Relaxed structures from a DFT study of Ni on Ga's site in GaN (P63mc)

They can include metastable forms and reference structures, such as a clean host or a free molecule. Learned potentials proposed many of the starting structures, and made any amorphous part.

A periodic cell (Ga77N78Ni, net moment 3 μB), relaxed in HSE06:
156
Lattice="11.1438 -2.7574 5.1846 -1.592 -8.2721 10.3692 6.3679 -5.5148 -10.3692" pbc="T T T"
N 7.96 -6.437 -8.414
Ga 6.368 -7.354 -7.776
N 6.369 -7.354 -5.822
N 9.554 -7.353 -5.823
N 12.741 -7.351 -5.822
N 4.777 -4.595 -5.827
Ga 6.367 -9.192 -5.185
Ga 4.776 -6.434 -5.187
Ga 7.96 -6.434 -5.187
Ga 11.146 -6.434 -5.185
N 6.366 -9.193 -3.229
N 9.551 -9.192 -3.231
N 12.736 -9.192 -3.23
N 15.919 -9.194 -3.229
N 4.776 -6.434 -3.231
N 7.959 -6.435 -3.231
N 11.143 -6.434 -3.23
N 3.184 -3.676 -3.231
N 6.367 -3.677 -3.233
Ga 4.776 -10.117 -2.591
Ga 7.96 -10.11 -2.592
Ga 11.144 -10.11 -2.593
Ga 14.327 -10.111 -2.592
Ga 6.367 -7.355 -2.593
Ga 9.551 -7.353 -2.593
Ga 12.735 -7.353 -2.592
Ga 15.92 -7.353 -2.601
Ga 4.776 -4.596 -2.594
Ga 7.959 -4.596 -2.594
N 6.362 -12.864 -0.636
N 4.776 -10.119 -0.636
N 7.962 -10.109 -0.638
N 11.144 -10.11 -0.638
N 14.328 -10.111 -0.638
N 3.185 -7.357 -0.638
N 6.368 -7.357 -0.638
N 9.552 -7.352 -0.638
N 12.736 -7.353 -0.638
N 4.776 -4.596 -0.638
N 7.959 -4.596 -0.638
N 11.144 -4.595 -0.638
N 3.182 -1.836 -0.638
Ni 4.776 -11.949 -0.005
Ga 7.955 -11.944 0.002
Ga 11.142 -11.949 -0.001
Ga 14.328 -11.95 0
Ga 6.369 -9.198 0.002
Ga 9.553 -9.191 0
Ga 12.736 -9.192 0
Ga 4.776 -6.436 -0.001
Ga 7.959 -6.435 0
Ga 11.144 -6.434 -0.001
Ga 14.329 -6.434 -0.002
Ga 3.184 -3.676 -0.001
Ga 6.367 -3.677 0
Ga 9.551 -3.676 -0.001
Ga 1.586 -0.918 0.002
N 4.776 -11.949 1.943
N 9.553 -14.707 1.954
N 14.329 -11.951 1.955
N 7.962 -11.948 1.955
N 11.144 -11.949 1.954
N 3.182 -9.19 1.955
N 6.369 -9.19 1.955
N 9.552 -9.191 1.954
N 12.736 -9.192 1.954
N 1.592 -6.434 1.954
N 4.776 -6.434 1.954
N 7.96 -6.433 1.954
N 11.144 -6.434 1.954
N 3.184 -3.677 1.954
N 6.368 -3.676 1.954
N 9.553 -3.675 1.955
Ga 6.367 -12.868 2.583
Ga 9.552 -12.868 2.592
Ga 12.736 -12.868 2.592
Ga 4.776 -10.111 2.583
Ga 7.96 -10.11 2.593
Ga 11.144 -10.11 2.592
Ga 14.329 -10.112 2.592
Ga 3.184 -7.352 2.592
Ga 6.368 -7.352 2.592
Ga 9.552 -7.353 2.592
Ga 12.736 -7.353 2.591
Ga 1.592 -4.596 2.592
Ga 4.777 -4.595 2.592
Ga 7.961 -4.594 2.592
Ga 11.144 -4.596 2.592
Ga 3.185 -1.839 2.592
Ga 6.37 -1.838 2.592
N 14.334 -15.621 4.549
N 6.367 -12.868 4.541
N 9.552 -12.868 4.546
N 12.734 -12.866 4.546
N 1.592 -10.11 4.547
N 4.776 -10.111 4.541
N 7.96 -10.11 4.546
N 11.144 -10.11 4.546
N 3.184 -7.352 4.547
N 6.369 -7.351 4.546
N 9.552 -7.353 4.546
N 12.737 -7.354 4.546
N 1.593 -4.595 4.547
N 4.778 -4.594 4.547
N 7.964 -4.592 4.547
N 11.144 -4.598 4.546
Ga 12.741 -14.701 5.187
Ga 14.327 -11.955 5.187
Ga 4.776 -11.949 5.181
Ga 7.959 -11.949 5.182
Ga 11.143 -11.948 5.184
Ga 3.185 -9.191 5.182
Ga 6.367 -9.191 5.182
Ga 9.552 -9.191 5.184
Ga 12.737 -9.193 5.184
Ga 1.591 -6.434 5.184
Ga 4.776 -6.433 5.184
Ga 7.961 -6.432 5.184
Ga 11.145 -6.436 5.184
Ga 3.185 -3.676 5.184
Ga 6.37 -3.675 5.185
Ga 9.559 -3.674 5.187
N 12.734 -14.705 7.14
N 7.959 -11.95 7.137
N 11.143 -11.949 7.139
N 3.183 -9.191 7.138
N 6.366 -9.192 7.137
N 9.551 -9.192 7.138
N 1.59 -6.434 7.14
N 4.774 -6.434 7.139
N 7.959 -6.434 7.138
N 11.144 -6.435 7.139
Ga 9.551 -12.868 7.776
Ga 12.735 -12.867 7.778
Ga 1.591 -10.109 7.776
Ga 4.775 -10.111 7.776
Ga 7.958 -10.111 7.774
Ga 11.144 -10.11 7.775
Ga -0.005 -7.35 7.778
Ga 3.182 -7.353 7.777
Ga 6.367 -7.353 7.776
Ga 9.551 -7.353 7.775
N 4.775 -10.11 9.731
N 7.959 -10.111 9.728
N 11.144 -10.11 9.729
N 3.18 -7.352 9.731
N 6.367 -7.353 9.731
N 9.552 -7.353 9.729
Ga 11.143 -11.948 10.369
Ga 3.182 -9.191 10.369
Ga 6.368 -9.192 10.369
Ga 9.551 -9.192 10.364
N 11.143 -11.947 12.324
N 6.37 -9.192 12.324
N 9.551 -9.192 12.315
Ga 7.965 -10.107 12.962

A periodic cell (Ga77N78Ni, charge -1, net moment 2 μB), relaxed in HSE06:
156
Lattice="11.1438 -2.7574 5.1846 -1.592 -8.2721 10.3692 6.3679 -5.5148 -10.3692" pbc="T T T"
N 7.962 -6.442 -8.412
Ga 6.368 -7.349 -7.78
N 6.368 -7.352 -5.824
N 9.551 -7.355 -5.822
N 12.728 -7.352 -5.821
N 4.77 -4.6 -5.817
Ga 6.37 -9.189 -5.187
Ga 4.775 -6.434 -5.185
Ga 7.96 -6.433 -5.186
Ga 11.144 -6.435 -5.186
N 6.376 -9.186 -3.241
N 9.553 -9.192 -3.23
N 12.735 -9.192 -3.231
N 15.917 -9.199 -3.228
N 4.776 -6.436 -3.229
N 7.962 -6.433 -3.23
N 11.143 -6.434 -3.23
N 3.183 -3.677 -3.23
N 6.368 -3.677 -3.234
Ga 4.776 -10.095 -2.581
Ga 7.957 -10.112 -2.59
Ga 11.144 -10.111 -2.593
Ga 14.33 -10.11 -2.595
Ga 6.37 -7.354 -2.588
Ga 9.552 -7.353 -2.592
Ga 12.741 -7.352 -2.596
Ga 15.937 -7.349 -2.605
Ga 4.777 -4.596 -2.594
Ga 7.96 -4.594 -2.596
N 4.776 -9.99 -0.671
N 6.411 -12.91 -0.647
N 7.961 -10.109 -0.638
N 11.145 -10.109 -0.638
N 14.326 -10.11 -0.64
N 9.555 -7.352 -0.637
N 12.735 -7.352 -0.639
N 3.171 -7.328 -0.637
N 6.384 -7.329 -0.637
N 4.781 -4.595 -0.639
N 7.966 -4.587 -0.641
N 11.146 -4.595 -0.641
N 3.191 -1.853 -0.636
Ga 7.942 -11.961 -0.005
Ni 4.778 -11.911 -0.025
Ga 11.145 -11.95 0.001
Ga 14.328 -11.948 -0.002
Ga 3.191 -9.181 -0.005
Ga 6.362 -9.181 -0.005
Ga 9.548 -9.194 -0.001
Ga 12.736 -9.191 -0.001
Ga 4.778 -6.435 -0.005
Ga 7.966 -6.424 0.001
Ga 11.146 -6.433 0
Ga 14.33 -6.435 -0.002
Ga 3.187 -3.68 -0.001
Ga 6.37 -3.675 -0.001
Ga 1.59 -0.91 -0.002
N 14.321 -11.943 1.943
N 9.554 -3.678 1.948
N 9.553 -14.708 1.954
N 4.776 -11.956 1.998
N 7.962 -11.951 1.956
N 11.144 -11.949 1.955
N 3.182 -9.187 1.955
N 6.369 -9.188 1.955
N 9.551 -9.192 1.955
N 12.734 -9.189 1.953
N 1.59 -6.433 1.956
N 4.777 -6.434 1.954
N 7.962 -6.432 1.956
N 11.143 -6.435 1.954
N 3.186 -3.68 1.955
N 6.37 -3.676 1.955
Ga 6.351 -12.864 2.579
Ga 9.549 -12.867 2.59
Ga 12.74 -12.869 2.594
Ga 4.776 -10.131 2.578
Ga 7.955 -10.115 2.586
Ga 11.143 -10.111 2.592
Ga 14.326 -10.111 2.596
Ga 3.185 -7.356 2.59
Ga 6.368 -7.356 2.59
Ga 9.551 -7.353 2.592
Ga 12.735 -7.352 2.593
Ga 1.592 -4.595 2.592
Ga 4.779 -4.596 2.592
Ga 7.965 -4.593 2.598
Ga 11.144 -4.593 2.595
Ga 3.183 -1.838 2.59
Ga 6.372 -1.835 2.595
N 14.288 -15.664 4.537
N 9.553 -12.868 4.547
N 12.737 -12.866 4.547
N 1.593 -10.11 4.545
N 7.959 -10.112 4.546
N 11.141 -10.111 4.547
N 3.183 -7.351 4.546
N 6.366 -7.356 4.547
N 9.551 -7.357 4.547
N 12.732 -7.349 4.547
N 1.594 -4.596 4.544
N 4.776 -4.597 4.547
N 7.955 -4.61 4.549
N 11.143 -4.603 4.546
N 6.374 -12.872 4.552
N 4.774 -10.106 4.55
Ga 12.756 -14.717 5.179
Ga 4.775 -11.951 5.171
Ga 7.959 -11.951 5.181
Ga 11.149 -11.953 5.182
Ga 3.185 -9.192 5.183
Ga 6.364 -9.195 5.181
Ga 9.549 -9.194 5.182
Ga 12.73 -9.184 5.185
Ga 1.591 -6.434 5.187
Ga 4.775 -6.435 5.184
Ga 7.957 -6.438 5.184
Ga 11.141 -6.43 5.184
Ga 3.185 -3.677 5.185
Ga 6.373 -3.676 5.181
Ga 9.555 -3.665 5.182
N 12.734 -14.707 7.14
N 7.962 -11.947 7.139
N 11.144 -11.949 7.138
N 3.182 -9.191 7.14
N 6.368 -9.193 7.139
N 9.552 -9.192 7.137
N 1.592 -6.433 7.135
N 4.775 -6.435 7.138
N 7.958 -6.438 7.14
N 11.143 -6.436 7.14
Ga 9.553 -12.868 7.775
Ga 12.741 -12.871 7.771
Ga 1.588 -10.109 7.782
Ga 4.774 -10.111 7.774
Ga 7.961 -10.11 7.777
Ga 11.144 -10.111 7.777
Ga -0.001 -7.355 7.802
Ga 3.18 -7.351 7.781
Ga 6.366 -7.354 7.776
Ga 9.552 -7.354 7.777
N 4.779 -10.109 9.729
N 7.964 -10.106 9.73
N 11.143 -10.109 9.73
N 3.194 -7.351 9.733
N 6.37 -7.353 9.728
N 9.554 -7.352 9.73
Ga 7.964 -11.944 10.37
Ga 11.146 -11.949 10.37
Ga 3.181 -9.191 10.366
Ga 6.37 -9.191 10.371
Ga 9.554 -9.189 10.381
N 11.143 -11.952 12.317
N 6.368 -9.19 12.319
N 9.553 -9.186 12.328
Ga 7.963 -10.111 12.986

A periodic cell (Ga77N78Ni, charge -1, net moment 2 μB), relaxed in HSE06:
156
Lattice="11.1438 -2.7574 5.1846 -1.592 -8.2721 10.3692 6.3679 -5.5148 -10.3692" pbc="T T T"
N 7.962 -6.438 -8.415
Ga 6.366 -7.346 -7.783
N 6.365 -7.353 -5.825
N 9.547 -7.354 -5.823
N 12.719 -7.35 -5.822
N 4.768 -4.599 -5.818
Ga 6.368 -9.19 -5.184
Ga 4.774 -6.433 -5.186
Ga 7.956 -6.432 -5.188
Ga 11.138 -6.434 -5.187
N 6.369 -9.193 -3.235
N 9.552 -9.192 -3.231
N 12.734 -9.191 -3.232
N 15.917 -9.192 -3.231
N 4.775 -6.439 -3.23
N 7.958 -6.435 -3.231
N 11.139 -6.434 -3.23
N 3.183 -3.68 -3.231
N 6.366 -3.678 -3.235
Ga 4.773 -10.111 -2.568
Ga 7.957 -10.114 -2.591
Ga 11.144 -10.11 -2.594
Ga 14.331 -10.106 -2.596
Ga 6.367 -7.359 -2.589
Ga 9.549 -7.354 -2.593
Ga 12.736 -7.351 -2.595
Ga 15.931 -7.34 -2.606
Ga 4.777 -4.599 -2.595
Ga 7.958 -4.596 -2.596
N 6.472 -12.929 -0.672
N 4.76 -10.052 -0.648
N 7.962 -10.113 -0.639
N 11.146 -10.109 -0.639
N 14.326 -10.111 -0.64
N 9.553 -7.353 -0.638
N 12.733 -7.352 -0.638
N 3.172 -7.34 -0.636
N 6.376 -7.348 -0.637
N 4.782 -4.603 -0.64
N 7.963 -4.594 -0.641
N 11.143 -4.596 -0.642
N 3.2 -1.863 -0.638
Ni 4.809 -11.965 -0.025
Ga 7.966 -11.962 -0.006
Ga 11.156 -11.949 0.001
Ga 14.332 -11.949 0
Ga 3.19 -9.199 -0.003
Ga 6.349 -9.204 -0.005
Ga 9.547 -9.195 -0.002
Ga 12.736 -9.19 -0.001
Ga 4.776 -6.443 -0.004
Ga 7.96 -6.433 -0.001
Ga 11.143 -6.433 0
Ga 14.328 -6.435 -0.002
Ga 3.19 -3.687 -0.001
Ga 6.37 -3.678 -0.002
Ga 1.605 -0.92 -0.006
N 14.325 -11.948 1.948
N 9.552 -3.677 1.949
N 9.552 -14.707 1.951
N 7.963 -11.95 1.954
N 4.769 -11.945 1.997
N 11.145 -11.948 1.955
N 3.177 -9.186 1.956
N 6.367 -9.19 1.955
N 9.55 -9.191 1.954
N 12.734 -9.191 1.953
N 1.588 -6.431 1.955
N 4.776 -6.434 1.953
N 7.959 -6.432 1.954
N 11.142 -6.434 1.954
N 3.186 -3.68 1.954
N 6.369 -3.676 1.953
Ga 6.349 -12.858 2.577
Ga 9.549 -12.867 2.589
Ga 12.738 -12.869 2.595
Ga 4.77 -10.127 2.578
Ga 7.953 -10.114 2.586
Ga 11.142 -10.111 2.591
Ga 14.326 -10.115 2.597
Ga 3.183 -7.355 2.588
Ga 6.367 -7.357 2.589
Ga 9.55 -7.353 2.591
Ga 12.735 -7.353 2.592
Ga 1.591 -4.593 2.59
Ga 4.778 -4.597 2.591
Ga 7.964 -4.593 2.595
Ga 11.144 -4.591 2.593
Ga 3.182 -1.836 2.589
Ga 6.37 -1.835 2.595
N 14.273 -15.638 4.536
N 6.37 -12.87 4.549
N 9.549 -12.866 4.546
N 12.727 -12.863 4.546
N 1.592 -10.11 4.544
N 7.958 -10.11 4.545
N 11.139 -10.108 4.546
N 3.184 -7.351 4.544
N 6.367 -7.353 4.546
N 9.551 -7.353 4.546
N 12.732 -7.351 4.547
N 1.592 -4.594 4.543
N 4.776 -4.596 4.546
N 7.957 -4.602 4.547
N 11.144 -4.595 4.545
N 4.774 -10.104 4.551
Ga 12.745 -14.708 5.181
Ga 4.773 -11.949 5.17
Ga 7.956 -11.95 5.18
Ga 11.143 -11.95 5.182
Ga 3.184 -9.191 5.183
Ga 6.364 -9.192 5.181
Ga 9.548 -9.191 5.182
Ga 12.731 -9.188 5.184
Ga 1.593 -6.432 5.181
Ga 4.776 -6.434 5.182
Ga 7.959 -6.432 5.183
Ga 11.141 -6.426 5.182
Ga 3.183 -3.676 5.183
Ga 6.371 -3.672 5.18
Ga 9.552 -3.652 5.178
N 12.727 -14.704 7.141
N 7.958 -11.947 7.137
N 11.14 -11.947 7.138
N 3.182 -9.191 7.139
N 6.368 -9.191 7.138
N 9.55 -9.19 7.136
N 1.6 -6.431 7.127
N 4.778 -6.434 7.136
N 7.96 -6.434 7.138
N 11.142 -6.433 7.137
Ga 9.55 -12.867 7.774
Ga 12.737 -12.869 7.772
Ga 1.59 -10.112 7.78
Ga 4.774 -10.112 7.773
Ga 7.96 -10.109 7.776
Ga 11.142 -10.11 7.776
Ga 0.013 -7.361 7.787
Ga 3.184 -7.352 7.78
Ga 6.369 -7.353 7.775
Ga 9.552 -7.352 7.776
N 4.781 -10.113 9.727
N 7.964 -10.109 9.729
N 11.144 -10.11 9.729
N 3.214 -7.354 9.731
N 6.377 -7.353 9.727
N 9.555 -7.354 9.729
Ga 11.144 -11.951 10.366
Ga 7.961 -11.946 10.37
Ga 3.186 -9.193 10.364
Ga 6.37 -9.191 10.369
Ga 9.554 -9.191 10.38
N 11.144 -11.958 12.311
N 6.365 -9.189 12.316
N 9.557 -9.194 12.327
Ga 7.959 -10.107 12.985
